Relaxed surfaces of TiRuAs (P-62m)

Miller indices refer to the conventional cell with roughly a = 6.4 Å, c = 3.8 Å. A slab's termination, or an adsorbate's site, needn't be the most stable one. Unless it was free, the lattice is the bulk crystal's, which may come from another functional.

A (11-21) slab (15 As, 15 Ru and 15 Ti atoms), relaxed in r2SCAN+rVV10 with the first 15 atoms held:
45
Lattice="7.4161 0 0 -0.843 7.368 0 0 0 25.6641" pbc="T T F"
Ti 4.018 1.023 10.809
Ti 0.559 4.108 10.809
As 6.573 1.826 11.007
As 1.067 6.738 11.007
Ru 3.134 3.513 12.221
As 4.775 5.353 12.225
Ti 1.265 1.418 12.621
Ru 5.887 0.358 12.835
Ru -0.313 5.889 12.835
Ti 5.928 3.164 13.245
Ti 2.47 6.249 13.245
As 3.82 1.511 13.443
As 1.067 3.967 13.443
As 0.112 0.126 14.661
Ru 5.044 5.654 14.657
As 1.367 1.533 7.168
Ru 6.342 7.109 7.79
Ti 4.085 4.579 8.022
Ru 3.626 1.964 8.208
Ru 1.539 3.826 8.208
As 6.66 4.681 8.233
As 3.893 7.149 8.233
Ti 6.249 2.102 8.403
Ti 1.378 6.448 8.403
Ru 1.155 1.295 9.688
As 2.766 3.1 10.02
Ti 5.901 6.614 10.117
Ru 5.229 3.786 10.273
Ru 3.167 5.626 10.273
Ti 3.048 3.417 15.165
Ru 2.457 0.752 15.481
Ru 0.468 2.526 15.481
Ti 5.203 0.929 15.698
As 5.644 3.562 15.715
Ti 0.332 5.274 15.698
As 2.898 6.012 15.715
Ru 0.149 0.167 17.043
Ru 4.096 2.519 17.37
Ru 2.037 4.355 17.37
Ti 4.794 5.374 17.406
As 1.736 1.946 17.753
Ti 6.691 2.951 17.887
Ti 2.172 6.983 17.887
As 5.444 0.58 18.384
As -0.043 5.474 18.384

A (10-11) slab (24 As, 24 Ru and 24 Ti atoms), relaxed in r2SCAN+rVV10 with the first 26 atoms held:
72
Lattice="6.3901 0 0 0 13.3851 0 0 0 27.1485" pbc="T T F"
As 3.195 0.591 11.5
As 0 7.284 11.5
As 0 3.175 12.018
Ti 3.714 3.175 12.018
Ti 0.519 9.867 12.018
As 3.195 9.867 12.018
As 3.195 5.758 12.537
As 0 12.451 12.537
Ru 5.594 5.374 12.798
Ru 2.398 12.067 12.798
Ti 1.338 1.259 13.321
Ti 4.533 7.951 13.321
Ru 1.593 4.233 13.574
Ru 4.788 10.926 13.574
Ti 4.533 0.515 13.827
Ti 1.338 7.208 13.827
Ru 5.594 3.092 14.35
Ru 2.398 9.785 14.35
As 3.195 2.708 14.612
As 0 9.4 14.612
As 0 5.291 15.13
Ti 3.714 5.291 15.13
Ti 0.519 11.984 15.13
As 3.195 11.984 15.13
As 0 1.182 15.649
As 3.195 7.875 15.649
As 5.679 1.694 7.579
Ru 1.445 0.604 8.134
Ti 4.442 10.229 8.078
As 3.073 12.231 8.053
Ti 1.222 3.252 8.151
As 6.296 5.469 8.235
As 3.514 7.99 8.434
Ru 2.308 5.984 8.717
Ru 5.545 12.791 8.67
Ti 3.705 1.226 9.11
Ti 0.698 7.854 9.172
As 3.325 3.811 9.335
As 0.168 10.506 9.305
Ru 5.676 3.374 9.701
Ru 2.553 10.145 9.68
Ti 4.55 5.989 10.176
Ti 1.303 12.755 10.219
Ru 4.854 8.882 10.408
Ru 1.595 2.199 10.462
Ti 1.326 5.094 10.715
Ti 4.553 11.842 10.679
Ru 2.45 7.701 11.064
Ru 5.639 1.012 11.151
Ru 2.444 0.762 15.997
Ru 5.645 7.458 16.085
Ti 4.521 10.065 16.434
Ti 1.358 3.317 16.47
Ru 1.659 6.277 16.74
Ru 4.79 12.96 16.686
Ti 4.498 2.404 16.929
Ti 1.355 9.17 16.973
Ru 2.481 11.785 17.448
Ru 5.748 5.014 17.468
As 3.364 4.653 17.844
As 0.13 11.348 17.813
Ti 0.51 0.548 18.038
Ti 3.893 7.305 17.976
Ru 5.503 9.175 18.432
Ru 2.35 2.367 18.479
As 0.319 7.169 18.715
As 3.101 9.69 18.914
Ru 4.64 1.17 19.014
Ti 4.417 11.907 18.997
As 6.268 2.928 19.096
Ti 1.247 4.93 19.071
As 2.484 0.08 19.569

A (20-21) slab (30 As, 30 Ru and 30 Ti atoms), relaxed in r2SCAN+rVV10 with the first 28 atoms held:
90
Lattice="9.8739 0 0 -4.1355 12.0926 0 0 0 25.8467" pbc="T T F"
Ti 8.905 1.631 11.056
As 0.801 3.651 11.066
Ti 6.837 7.678 11.056
As -1.266 9.697 11.066
Ru 6.254 0.455 11.809
Ru 4.186 6.501 11.809
As 0.801 0.274 12.552
Ti 1.37 5.808 12.561
As -1.266 6.32 12.552
Ti -0.698 11.854 12.561
Ru 4.707 2.452 12.92
As 7.173 2.453 12.923
Ru -0.751 3.962 12.926
Ti 6.307 4.985 12.923
Ru 2.64 8.498 12.92
As 5.105 8.499 12.923
Ru -2.819 10.008 12.926
Ti 4.239 11.031 12.923
Ti 1.9 2.613 13.286
As 3.671 4.632 13.295
Ti -0.168 8.659 13.286
As 1.603 10.678 13.295
Ru 9.123 1.436 14.038
Ru 7.055 7.483 14.038
Ti 6.307 0.743 14.79
As 3.671 1.255 14.781
Ti 4.239 6.789 14.79
As 1.603 7.302 14.781
As 3.042 4.527 7.915
Ru -3.144 10.635 7.892
As 1.81 0.809 7.952
As 1.084 10.57 7.966
As -0.246 6.668 8.13
Ti 5.606 3.873 8.303
Ti 3.705 10.127 8.282
As 5.699 8.514 8.433
As 7.969 2.801 8.623
Ti 0.873 3.065 8.603
Ti -1.388 9.126 8.582
Ru 3.817 2.239 8.711
Ru 1.713 8.246 8.715
Ru 9.159 0.62 8.767
Ti 6.279 0.725 8.94
Ru 7.28 6.681 8.871
Ti 3.975 6.735 8.974
Ru -0.723 11.542 9.461
Ru 1.376 5.507 9.553
Ti -1.421 4.884 10.228
Ti -3.477 10.853 10.154
As 5.775 5.355 10.359
As 3.76 11.402 10.442
Ru 1.671 1.401 10.466
Ru 6.171 2.925 10.575
Ti 3.433 3.97 10.629
Ru -0.332 7.435 10.572
Ru 4.136 8.972 10.555
Ti 1.359 10.09 10.599
As 4.207 1.317 10.818
As 2.123 7.466 10.862
As 0.297 3.417 15.009
As -1.739 9.465 15.005
Ti -2.778 11.996 15.213
Ru 7.647 3.434 15.257
Ru 2.251 4.939 15.274
Ti -0.668 5.995 15.254
Ru 5.601 9.478 15.301
Ru 0.227 11.045 15.381
As 4.386 11.617 15.415
As 6.505 5.605 15.485
Ti 4.668 3.592 15.612
Ti 2.641 9.572 15.693
Ru 2.094 2.359 16.316
Ru 0.033 8.451 16.362
Ti 8.935 1.658 16.876
Ti 7.085 7.757 16.897
Ru 4.514 5.727 16.977
Ru 0.136 4.333 17.14
Ru -1.984 10.388 17.127
Ru 2.559 11.884 17.073
Ti 3.975 0.774 17.24
As 6.334 2.253 17.229
Ti 2.023 6.909 17.268
As 4.621 8.142 17.407
Ti 7.563 4.552 17.539
Ti 5.249 10.623 17.561
As 2.682 4.274 17.715
As 1.254 0.546 17.858
Ru 2.5 9.193 17.943
As 0.461 10.498 17.896
As -0.661 6.599 17.952

A (21-31) slab (18 As, 18 Ru and 18 Ti atoms), relaxed in r2SCAN+rVV10 with the first 22 atoms held:
54
Lattice="7.4161 0 0 1.0671 9.8161 0 0 0 25.3726" pbc="T T F"
Ti 4.018 2.15 10.709
As 6.573 2.978 10.702
As 4.775 6.696 11.007
Ru 5.044 9.147 11.009
As 1.91 0.599 11.311
Ru 3.134 4.913 11.46
Ru 7.103 7.368 11.465
Ti 2.47 7.818 11.772
Ti 1.265 2.983 12.366
Ti 5.928 4.829 12.538
As 1.067 5.656 12.53
Ru 5.887 2.01 12.837
As 6.685 9.375 12.835
As 3.82 3.277 13.14
Ru 0.53 0.23 13.293
Ru 5.044 7.591 13.288
Ti 3.312 0.68 13.6
Ti 3.175 5.661 14.195
Ti 7.838 7.507 14.366
As 2.977 8.335 14.358
As 7.528 2.237 14.663
Ru 7.797 4.688 14.666
As 1.342 1.503 7.102
Ru 0.995 3.846 7.554
As 6.523 5.365 7.613
Ru 7.073 0.049 8.151
Ru 3.429 2.344 8.208
Ti 6.421 2.558 8.26
As 4.671 0.309 8.635
As 2.877 4.602 8.832
Ti 5.956 7.556 8.792
Ti 3.213 9.493 8.913
Ru 3.327 6.943 9.284
As 1.05 7.735 9.351
Ru 5.164 4.63 9.585
Ru 1.381 2.499 9.82
Ti 7.91 5.179 9.872
Ti 6.794 0.321 10.448
As 5.694 5.934 14.883
Ru 5.776 0.344 15.131
Ru 2.486 2.979 15.216
Ti 5.224 3.401 15.329
Ti 4.987 8.141 16.012
Ti 1.166 0.163 16.098
Ru 2.081 7.009 16.238
As 3.669 0.935 16.32
Ru 4.004 5.278 16.631
Ru 0.454 3.261 16.921
Ti 6.983 5.742 17
As 7.549 8.517 16.959
Ti 6.204 1.419 17.251
Ti 3.124 3.11 17.542
As 5.613 3.817 18.077
As 1.851 5.268 18.067
